Relaxed point defects in Ba5P9 (Fdd2)

Each is one defect in a periodic cell, named by the atoms that it adds and removes. Nearby atoms may have rearranged, and its site needn't be the most stable one. Unless it was free, the lattice is the bulk crystal's, which may come from another functional.

One interstitial H atom (Ba20HP36), relaxed in r2SCAN+rVV10 with the lattice free:
57
Lattice="-0.039 -0.0102 -10.3461 -7.8144 9.4633 -0.0205 0.0191 18.9419 0.0172" pbc="T T T"
Ba -4.092 17.698 -10.194
Ba -3.68 10.812 -9.981
P -1.541 15.659 -9.768
P -6.276 12.836 -9.711
P -0.637 3.28 -9.489
P -7.22 24.993 -9.302
P -0.075 9.492 -9.183
Ba -3.68 21.587 -9.174
Ba -4.198 6.754 -9.136
P -6.067 19.44 -8.062
P -1.787 8.877 -7.931
P -5.619 9.256 -7.883
Ba -3.934 14.297 -7.763
P -2.269 19.127 -7.829
Ba -0.27 5.953 -7.561
Ba -7.642 22.338 -7.576
P -5.488 17.448 -7.301
P -2.386 10.793 -7.029
P -4.584 10.876 -6.875
P -3.375 17.609 -6.719
Ba -7.619 11.538 -6.625
Ba -0.311 16.858 -6.574
P -3.879 23.614 -6.538
P -5.703 24.171 -5.42
P -2.127 4.243 -5.321
P -6.175 13.998 -5.27
P -1.672 14.355 -5.249
Ba -7.725 18.88 -5.241
Ba -4.25 8.187 -5.084
Ba -3.638 20.26 -4.944
P -1.529 6.254 -4.611
P -6.276 22.232 -4.554
P -0.632 12.748 -4.227
Ba -3.717 12.111 -4.092
P -7.208 15.553 -4.147
P -7.761 9.477 -4.032
Ba -4.149 16.233 -3.983
P -2.205 9.513 -2.768
P -6.008 9.95 -2.798
P -1.721 18.349 -2.839
P -5.519 18.745 -2.686
Ba -3.919 4.84 -2.601
Ba -7.586 12.871 -2.409
Ba -0.223 15.417 -2.377
P -5.409 7.945 -2.082
H -2.385 10.798 -2.096
P -2.288 20.259 -1.92
P -4.461 20.384 -1.74
Ba -0.187 7.375 -1.379
P -3.314 8.188 -1.447
P -3.811 14.067 -1.417
Ba -7.482 21.018 -1.412
P -5.604 14.731 -0.297
P -2.057 13.661 -0.156
P -1.648 4.917 -0.107
P -6.116 23.468 -0.069
Ba -7.744 28.306 -0.015
